Relaxed structures from a DFT study of the reaction O-Zr(NMe2)3* → O-ZrH(NMe2)2* + MeN=CH2 (β-hydride elimination; following O-H* + Zr(NMe2)4 → O-Zr(NMe2)3* + HNMe2; the grafted Zr is bonded to one O and one OH of the surface) on α-cristobalite SiO2(101) with 4.9 single silanols per nm²

They can include metastable forms and reference structures, such as a clean host or a free molecule. Learned potentials proposed many of the starting structures, and made any amorphous part.

A slab (C4H28N2O64Si32Zr), relaxed in r2SCAN+rVV10 with the first 40 atoms held:
131
Lattice="12.8567 0 0 -2.0524 12.6918 0 0 0 25" pbc="T T F"
H 7.08 2.814 6
H 3.353 5.987 6
H -0.375 9.16 6
H 8.755 12.333 6
H 1.73 0.184 6.474
H 10.859 3.357 6.474
H 7.132 6.53 6.474
H 3.405 9.703 6.474
O 5.86 1.102 7.332
O 2.133 4.275 7.332
O 11.262 7.448 7.332
O 7.535 10.621 7.332
Si 6.589 2.542 7.355
Si 2.862 5.715 7.355
Si -0.866 8.888 7.355
Si 8.264 12.061 7.355
Si 2.254 0.295 7.843
O 9.267 0.518 7.774
Si 11.383 3.467 7.843
O 5.539 3.691 7.774
Si 7.656 6.64 7.843
O 1.812 6.864 7.774
Si 3.929 9.813 7.843
O 10.941 10.037 7.774
O 0 2.816 7.898
O 9.129 5.989 7.898
O 5.402 9.162 7.898
O 1.675 12.335 7.898
Si 5.232 0.017 8.345
O 2.383 1.84 8.29
Si 1.505 3.19 8.345
O 11.512 5.013 8.29
Si 10.634 6.363 8.345
O 7.785 8.186 8.29
Si 6.907 9.536 8.345
O 4.058 11.358 8.29
O 7.806 2.577 8.414
O 4.078 5.75 8.414
O 0.351 8.923 8.414
O 9.481 12.096 8.414
Si 9.108 1.72 8.851
O 10.407 2.677 8.864
Si 5.378 4.892 8.853
O 6.679 5.849 8.862
Si 1.65 8.063 8.85
O 2.951 9.02 8.863
Si 10.781 11.237 8.853
O -0.776 12.195 8.863
O 5.231 0.674 9.819
O 1.521 3.839 9.818
O 10.655 7.007 9.822
O 6.906 10.18 9.829
O 5.201 4.31 10.349
O 1.454 7.457 10.333
O 10.597 10.656 10.349
O 8.939 1.145 10.355
O 0.068 2.189 11.249
O 9.177 5.371 11.243
O 1.722 11.728 11.25
Si 4.546 0.456 11.262
Si 0.849 3.609 11.261
Si 9.978 6.779 11.262
O 5.459 8.538 11.271
Si 6.256 9.943 11.283
O 3.552 1.674 11.615
O -0.174 4.818 11.582
O 8.971 7.998 11.588
O 5.244 11.155 11.65
Si 9.421 1.382 11.885
Si 5.668 4.539 11.884
Si 1.934 7.695 11.862
Si 11.086 10.872 11.881
O 3.4 7.072 12.114
O -0.307 10.254 12.134
O 10.881 0.771 12.174
O 9.524 2.95 12.243
O 7.136 3.923 12.155
O 5.796 6.109 12.233
O 2.064 9.267 12.18
O -1.656 12.442 12.235
O 5.741 0.489 12.364
Si 12.439 1.134 12.388
O 2.003 3.648 12.387
Si 8.68 4.319 12.378
O 11.131 6.793 12.397
Si 4.938 7.468 12.382
O 7.427 9.975 12.399
Si 1.247 10.648 12.376
Si -0.395 5.936 12.736
Si 8.752 9.11 12.747
Si 5.011 12.338 12.717
O 8.349 0.61 12.832
Si 3.324 2.793 12.778
O 4.61 3.779 12.84
O 0.873 6.935 12.824
O 10.023 10.106 12.837
O 8.918 4.987 13.847
O 1.57 11.26 13.818
O -0.154 1.79 13.855
O 5.121 8.109 13.863
H 0.766 1.769 14.161
O 2.968 2.126 14.199
H 9.829 4.955 14.17
O -0.741 5.213 14.155
H 6.014 8.109 14.227
O 8.418 8.384 14.166
O 4.613 11.732 14.201
H -0.305 4.376 14.347
H 8.781 7.504 14.312
H 5.131 11.044 14.637
H 6.493 1.493 14.821
H 3.652 1.65 14.766
H 5.589 2.913 15.345
H -0.446 10.53 15.406
Zr 2.535 11.704 15.5
C 5.912 1.906 15.643
N 4.757 1.066 15.967
H 3.85 10.578 16.304
H 6.58 2.015 16.507
C -0.243 10.536 16.477
N 1.049 11.135 16.74
H 3.718 2.702 16.821
H -0.287 9.503 16.845
H -1.045 11.097 16.976
C 4.018 1.677 17.074
H 3.115 1.107 17.293
H 4.63 1.73 17.984
C 1.358 11.183 18.158
H 2.346 11.625 18.329
H 1.372 10.179 18.599
H 0.622 11.788 18.707

A slab (C4H28N2O64Si32Zr), relaxed in r2SCAN+rVV10 with the first 40 atoms held:
131
Lattice="12.8567 0 0 -2.0524 12.6918 0 0 0 25" pbc="T T F"
H 7.08 2.814 6
H 3.353 5.987 6
H -0.375 9.16 6
H 8.755 12.333 6
H 1.73 0.184 6.474
H 10.859 3.357 6.474
H 7.132 6.53 6.474
H 3.405 9.703 6.474
O 5.86 1.102 7.332
O 2.133 4.275 7.332
O 11.262 7.448 7.332
O 7.535 10.621 7.332
Si 6.589 2.542 7.355
Si 2.862 5.715 7.355
Si -0.866 8.888 7.355
Si 8.264 12.061 7.355
Si 2.254 0.295 7.843
O 9.267 0.518 7.774
Si 11.383 3.467 7.843
O 5.539 3.691 7.774
Si 7.656 6.64 7.843
O 1.812 6.864 7.774
Si 3.929 9.813 7.843
O 10.941 10.037 7.774
O 0 2.816 7.898
O 9.129 5.989 7.898
O 5.402 9.162 7.898
O 1.675 12.335 7.898
Si 5.232 0.017 8.345
O 2.383 1.84 8.29
Si 1.505 3.19 8.345
O 11.512 5.013 8.29
Si 10.634 6.363 8.345
O 7.785 8.186 8.29
Si 6.907 9.536 8.345
O 4.058 11.358 8.29
O 7.806 2.577 8.414
O 4.078 5.75 8.414
O 0.351 8.923 8.414
O 9.481 12.096 8.414
Si 1.646 8.062 8.846
Si 10.781 11.238 8.849
Si 9.107 1.72 8.852
O 10.407 2.676 8.864
Si 5.377 4.894 8.856
O 6.681 5.847 8.864
O 2.952 9.015 8.866
O -0.774 12.194 8.863
O 5.248 0.669 9.821
O 1.542 3.833 9.821
O 10.65 7 9.826
O 6.928 10.156 9.838
O 1.409 7.453 10.321
O 10.59 10.66 10.343
O 8.937 1.145 10.356
O 5.185 4.345 10.364
O 0.096 2.151 11.22
O 1.789 11.66 11.219
Si 4.586 0.403 11.266
Si 0.879 3.568 11.262
O 9.222 5.331 11.259
Si 10.004 6.751 11.28
O 5.523 8.471 11.276
Si 6.312 9.885 11.302
O 3.571 1.593 11.646
O -0.149 4.766 11.601
O 8.99 7.954 11.638
O 5.278 11.081 11.666
Si 1.927 7.646 11.838
Si 9.432 1.354 11.886
Si 5.664 4.521 11.902
Si -1.746 10.864 11.863
O 3.396 6.996 12.005
O 10.902 0.747 12.141
O 7.141 3.908 12.112
O -0.281 10.225 12.064
O 2.084 9.208 12.2
O -1.616 12.43 12.238
O 9.52 2.915 12.279
Si 1.268 10.599 12.339
O 5.78 0.425 12.368
Si 12.458 1.111 12.367
O 2.03 3.579 12.394
Si 8.681 4.292 12.383
O 5.765 6.073 12.35
O 11.178 6.759 12.391
Si 4.905 7.442 12.362
O 7.473 9.911 12.422
Si 5.049 12.271 12.722
O 8.381 0.552 12.831
Si 3.348 2.725 12.795
O 4.632 3.712 12.846
Si -0.37 5.885 12.751
O 0.908 6.878 12.833
Si 8.822 9.083 12.795
O 10.065 10.112 12.833
O -0.155 1.791 13.829
O 5.031 8.239 13.776
O 1.555 11.228 13.784
O 8.839 4.962 13.858
H 0.755 1.747 14.16
O 3.005 2.075 14.227
H 9.741 5.052 14.193
O -0.703 5.163 14.171
O 4.668 11.642 14.205
H -0.373 4.266 14.296
H 8.316 7.55 14.334
O 8.722 8.418 14.264
H 5.114 10.84 14.512
H 4.531 7.972 14.55
H 6.563 1.362 14.849
H 3.684 1.562 14.759
H 5.657 2.767 15.406
H -0.456 10.433 15.426
Zr 2.562 11.549 15.451
C 5.973 1.751 15.677
N 4.812 0.906 15.961
H 3.78 10.196 16.074
H 6.634 1.834 16.55
C -0.22 10.43 16.49
N 1.099 10.981 16.715
H 3.784 2.529 16.852
H -0.29 9.397 16.857
H -0.987 11.017 17.013
C 4.065 1.492 17.077
H 3.151 0.929 17.264
H 4.662 1.508 17.999
C 1.466 10.997 18.119
H 2.477 11.399 18.256
H 1.458 9.988 18.549
H 0.78 11.625 18.705

A slab (C4H28N2O64Si32Zr), relaxed in r2SCAN+rVV10 with the first 40 atoms held:
131
Lattice="12.8567 0 0 -2.0524 12.6918 0 0 0 25" pbc="T T F"
H 7.08 2.814 6
H 3.353 5.987 6
H -0.375 9.16 6
H 8.755 12.333 6
H 1.73 0.184 6.474
H 10.859 3.357 6.474
H 7.132 6.53 6.474
H 3.405 9.703 6.474
O 5.86 1.102 7.332
O 2.133 4.275 7.332
O 11.262 7.448 7.332
O 7.535 10.621 7.332
Si 6.589 2.542 7.355
Si 2.862 5.715 7.355
Si -0.866 8.888 7.355
Si 8.264 12.061 7.355
Si 2.254 0.295 7.843
O 9.267 0.518 7.774
Si 11.383 3.467 7.843
O 5.539 3.691 7.774
Si 7.656 6.64 7.843
O 1.812 6.864 7.774
Si 3.929 9.813 7.843
O 10.941 10.037 7.774
O 0 2.816 7.898
O 9.129 5.989 7.898
O 5.402 9.162 7.898
O 1.675 12.335 7.898
Si 5.232 0.017 8.345
O 2.383 1.84 8.29
Si 1.505 3.19 8.345
O 11.512 5.013 8.29
Si 10.634 6.363 8.345
O 7.785 8.186 8.29
Si 6.907 9.536 8.345
O 4.058 11.358 8.29
O 7.806 2.577 8.414
O 4.078 5.75 8.414
O 0.351 8.923 8.414
O 9.481 12.096 8.414
Si 9.106 1.719 8.851
O 10.407 2.675 8.864
Si 5.38 4.894 8.85
O 6.681 5.85 8.863
Si 1.651 8.064 8.851
O 2.952 9.021 8.863
Si 10.778 11.237 8.852
O -0.776 12.192 8.864
O 5.234 0.672 9.822
O 1.525 3.81 9.835
O 10.658 7 9.826
O 6.926 10.185 9.822
O 8.915 1.142 10.349
O 1.468 7.464 10.34
O 10.565 10.657 10.344
O 5.205 4.328 10.353
O 9.215 5.327 11.245
O 5.475 8.511 11.225
O 1.716 11.706 11.211
Si 4.555 0.427 11.265
O 0.062 2.158 11.268
Si 0.861 3.567 11.283
Si 9.992 6.749 11.268
Si 6.263 9.924 11.262
O -0.149 4.788 11.609
O 8.965 7.948 11.604
O 5.233 11.115 11.621
O 3.572 1.645 11.651
Si 9.399 1.343 11.882
Si 5.678 4.549 11.885
Si 1.941 7.701 11.872
Si 11.069 10.845 11.873
O 10.863 0.721 12.127
O 3.413 7.089 12.138
O -0.32 10.216 12.067
O 7.143 3.925 12.15
O 2.063 9.269 12.207
O 9.513 2.905 12.27
O 5.806 6.115 12.263
Si 1.218 10.644 12.345
O -1.667 12.408 12.26
O 5.739 0.425 12.377
Si 12.412 1.093 12.388
O 2.006 3.583 12.422
Si 8.694 4.29 12.383
O 11.152 6.772 12.396
Si 4.955 7.481 12.37
O 7.424 9.945 12.387
Si -0.375 5.919 12.747
Si 8.743 9.078 12.745
Si 5.01 12.265 12.731
O 8.335 0.562 12.825
Si 3.357 2.773 12.807
O 4.618 3.791 12.833
O 0.89 6.923 12.829
O 10.021 10.062 12.831
O 5.177 8.187 13.829
O 1.482 11.293 13.778
O -0.238 1.751 13.863
O 8.926 4.966 13.85
H 6.267 1.99 14.16
H 9.835 4.934 14.179
O -0.715 5.215 14.178
H 6.089 8.167 14.154
O 8.376 8.364 14.164
O 4.676 11.588 14.189
H 0.608 1.58 14.296
O 3.096 2.128 14.259
H 8.766 7.501 14.341
H 4.881 10.65 14.3
H -0.285 4.376 14.37
H 3.841 1.85 14.862
C 6.244 2.016 15.248
H 6.047 3.055 15.545
Zr 2.32 11.934 15.453
H 7.241 1.747 15.621
H 1.611 9.131 15.694
N 5.227 1.118 15.764
H 3.19 8.353 15.904
C 2.49 9.077 16.343
H 0.709 12.123 16.401
N 3.106 10.386 16.487
H 5.034 9.665 16.949
C 5.127 1.209 17.219
H 2.156 8.688 17.314
C 4.278 10.365 17.332
H 4.738 11.355 17.382
H 4.65 2.142 17.543
H 4.488 0.403 17.626
H 6.111 1.135 17.7
H 4.032 10.053 18.356

A slab (C4H28N2O64Si32Zr), relaxed in r2SCAN+rVV10 with the first 40 atoms held:
131
Lattice="12.8567 0 0 -2.0524 12.6918 0 0 0 25" pbc="T T F"
H 7.08 2.814 6
H 3.353 5.987 6
H -0.375 9.16 6
H 8.755 12.333 6
H 1.73 0.184 6.474
H 10.859 3.357 6.474
H 7.132 6.53 6.474
H 3.405 9.703 6.474
O 5.86 1.102 7.332
O 2.133 4.275 7.332
O 11.262 7.448 7.332
O 7.535 10.621 7.332
Si 6.589 2.542 7.355
Si 2.862 5.715 7.355
Si -0.866 8.888 7.355
Si 8.264 12.061 7.355
Si 2.254 0.294 7.843
O 9.266 0.518 7.774
Si 11.383 3.467 7.843
O 5.539 3.691 7.774
Si 7.656 6.64 7.843
O 1.812 6.864 7.774
Si 3.929 9.813 7.843
O 10.942 10.037 7.774
O 0 2.816 7.898
O 9.129 5.989 7.898
O 5.402 9.162 7.898
O 1.675 12.335 7.898
Si 5.232 0.017 8.345
O 2.383 1.84 8.29
Si 1.505 3.19 8.345
O 11.512 5.013 8.29
Si 10.634 6.363 8.345
O 7.785 8.186 8.29
Si 6.907 9.536 8.345
O 4.058 11.358 8.29
O 7.806 2.577 8.414
O 4.078 5.75 8.414
O 0.351 8.923 8.414
O 9.48 12.096 8.414
Si 1.65 8.062 8.849
Si 9.107 1.72 8.853
O 10.407 2.677 8.865
Si 5.379 4.893 8.851
O 6.679 5.85 8.862
O 2.951 9.021 8.864
Si 10.779 11.237 8.853
O -0.775 12.193 8.864
O 5.223 0.667 9.822
O 1.527 3.828 9.826
O 10.661 7.013 9.82
O 6.914 10.187 9.825
O 5.205 4.317 10.349
O 1.466 7.441 10.329
O 10.574 10.663 10.348
O 8.937 1.145 10.356
O 9.206 5.357 11.235
Si 4.556 0.456 11.276
O 0.091 2.169 11.264
Si 0.865 3.593 11.273
Si 9.992 6.772 11.261
O 5.455 8.549 11.255
Si 6.258 9.952 11.275
O 1.722 11.734 11.284
O 3.571 1.679 11.637
O -0.161 4.8 11.597
O 8.973 7.98 11.596
O 5.253 11.164 11.644
Si 9.426 1.373 11.886
Si 5.688 4.551 11.878
Si 1.947 7.684 11.855
Si 11.083 10.856 11.875
O 7.154 3.93 12.137
O 3.416 7.07 12.124
O -0.311 10.22 12.079
O 10.888 0.754 12.155
O 9.539 2.94 12.248
O 5.822 6.124 12.223
O 2.076 9.257 12.159
O -1.648 12.422 12.257
O 5.758 0.494 12.366
Si 12.443 1.114 12.393
O 2.015 3.635 12.408
Si 8.699 4.312 12.373
O 11.15 6.791 12.391
Si 4.954 7.477 12.37
O 7.428 9.966 12.394
Si 1.232 10.622 12.371
Si -0.381 5.93 12.739
Si 8.75 9.1 12.745
Si 5.019 12.338 12.728
O 8.363 0.604 12.841
Si 3.356 2.807 12.792
O 4.629 3.806 12.839
O 0.893 6.923 12.823
O 10.026 10.088 12.837
O 8.933 4.989 13.838
O 5.164 8.131 13.849
O 1.505 11.175 13.842
O -0.181 1.769 13.866
H 0.729 1.757 14.197
O 3.035 2.159 14.235
H 9.84 4.945 14.171
O -0.731 5.224 14.166
H 6.071 8.103 14.182
O 8.395 8.379 14.164
O 4.638 11.678 14.193
H 8.786 7.516 14.331
H -0.281 4.399 14.376
H 5.085 10.867 14.464
H 3.762 1.711 14.741
H -0.276 12.586 15.148
H 4.864 0.898 15.437
Zr 2.484 11.698 15.492
C -0.358 12.394 16.22
H 3.242 8.479 16.301
H -1.186 11.686 16.367
H 1.422 0.644 16.716
N 3.638 10.496 16.651
N 0.887 11.854 16.74
H 4.887 8.805 16.855
C 3.835 9.106 16.968
H 4.155 12.468 17.185
H 5.491 11.326 17.298
C 4.406 11.421 17.452
H 3.541 8.884 18.004
C 0.773 11.516 18.141
H -0.042 10.796 18.309
H 1.699 11.068 18.503
H 4.2 11.318 18.528
H 0.553 12.402 18.754

A slab (C4H28N2O64Si32Zr), relaxed in r2SCAN+rVV10 with the first 40 atoms held:
131
Lattice="12.8567 0 0 -2.0524 12.6918 0 0 0 25" pbc="T T F"
H 7.08 2.814 6
H 3.353 5.987 6
H -0.375 9.16 6
H 8.755 12.333 6
H 1.73 0.184 6.474
H 10.859 3.357 6.474
H 7.132 6.53 6.474
H 3.405 9.703 6.474
O 5.86 1.102 7.332
O 2.133 4.275 7.332
O 11.262 7.448 7.332
O 7.535 10.621 7.332
Si 6.589 2.542 7.355
Si 2.862 5.715 7.355
Si -0.866 8.888 7.355
Si 8.264 12.061 7.355
Si 2.254 0.294 7.843
O 9.266 0.518 7.774
Si 11.383 3.467 7.843
O 5.539 3.691 7.774
Si 7.656 6.64 7.843
O 1.812 6.864 7.774
Si 3.929 9.813 7.843
O 10.942 10.037 7.774
O 0 2.816 7.898
O 9.129 5.989 7.898
O 5.402 9.162 7.898
O 1.675 12.335 7.898
Si 5.232 0.017 8.345
O 2.383 1.84 8.29
Si 1.505 3.19 8.345
O 11.512 5.013 8.29
Si 10.634 6.363 8.345
O 7.785 8.186 8.29
Si 6.907 9.536 8.345
O 4.058 11.358 8.29
O 7.806 2.577 8.414
O 4.078 5.75 8.414
O 0.351 8.923 8.414
O 9.48 12.096 8.414
Si 9.108 1.721 8.848
Si 1.648 8.062 8.848
Si 10.779 11.238 8.847
O 10.408 2.677 8.864
Si 5.377 4.893 8.856
O 6.68 5.847 8.863
O 2.952 9.018 8.866
O -0.773 12.191 8.864
O 5.259 0.667 9.823
O 1.55 3.831 9.824
O 10.643 7.006 9.826
O 6.921 10.145 9.842
O 8.943 1.135 10.346
O 1.429 7.459 10.328
O 10.564 10.662 10.337
O 5.186 4.328 10.358
O 0.11 2.153 11.222
O 1.791 11.662 11.206
Si 4.591 0.403 11.265
Si 0.895 3.57 11.27
O 9.206 5.359 11.269
Si 10.002 6.769 11.286
O 5.494 8.494 11.324
Si 6.305 9.89 11.308
O 3.58 1.592 11.648
O -0.129 4.769 11.612
O 9.001 7.981 11.652
O 5.292 11.11 11.662
Si 1.942 7.651 11.849
Si -1.751 10.862 11.848
Si 9.456 1.373 11.864
Si 5.681 4.514 11.891
O 3.407 7.011 12.043
O -0.288 10.203 12.005
O 10.915 0.742 12.125
O 7.153 3.883 12.093
O 9.558 2.936 12.228
O 2.094 9.219 12.208
O -1.6 12.426 12.223
O 5.798 6.071 12.305
Si 1.247 10.595 12.306
O 5.775 0.417 12.382
Si 12.471 1.105 12.359
O 2.043 3.569 12.407
Si 8.686 4.291 12.376
O 11.183 6.763 12.387
Si 4.924 7.426 12.414
O 7.469 9.931 12.426
Si 5.077 12.308 12.71
O 8.393 0.601 12.821
Si 3.369 2.724 12.801
O 4.649 3.713 12.843
Si -0.363 5.895 12.755
O 0.908 6.895 12.836
Si 8.819 9.11 12.808
O 10.075 10.123 12.844
O -0.156 1.772 13.828
O 1.477 11.238 13.76
O 8.827 4.911 13.867
O 5.127 8.024 13.903
H 0.749 1.728 14.168
O 3.043 2.061 14.236
H 9.718 5.078 14.195
O -0.696 5.184 14.18
O 4.755 11.672 14.21
H -0.359 4.292 14.318
O 8.711 8.476 14.289
H 8.029 7.817 14.443
H 4.466 8.539 14.402
H 5.228 10.868 14.469
H 3.699 1.49 14.719
H 6.555 1.351 14.833
Zr 2.64 11.36 15.33
H 3.806 9.79 15.494
H 5.617 2.639 15.58
H -0.31 10.111 15.628
C 5.981 1.612 15.719
N 4.862 0.696 15.937
H 6.668 1.624 16.576
C 0.078 10.03 16.643
N 1.39 10.637 16.729
H 3.767 2.203 16.945
H 0.108 8.968 16.918
C 4.1 1.168 17.097
H 3.218 0.548 17.259
H -0.629 10.527 17.321
H 4.709 1.156 18.012
C 1.963 10.57 18.059
H 2.969 11.012 18.076
H 2.059 9.534 18.408
H 1.356 11.126 18.786
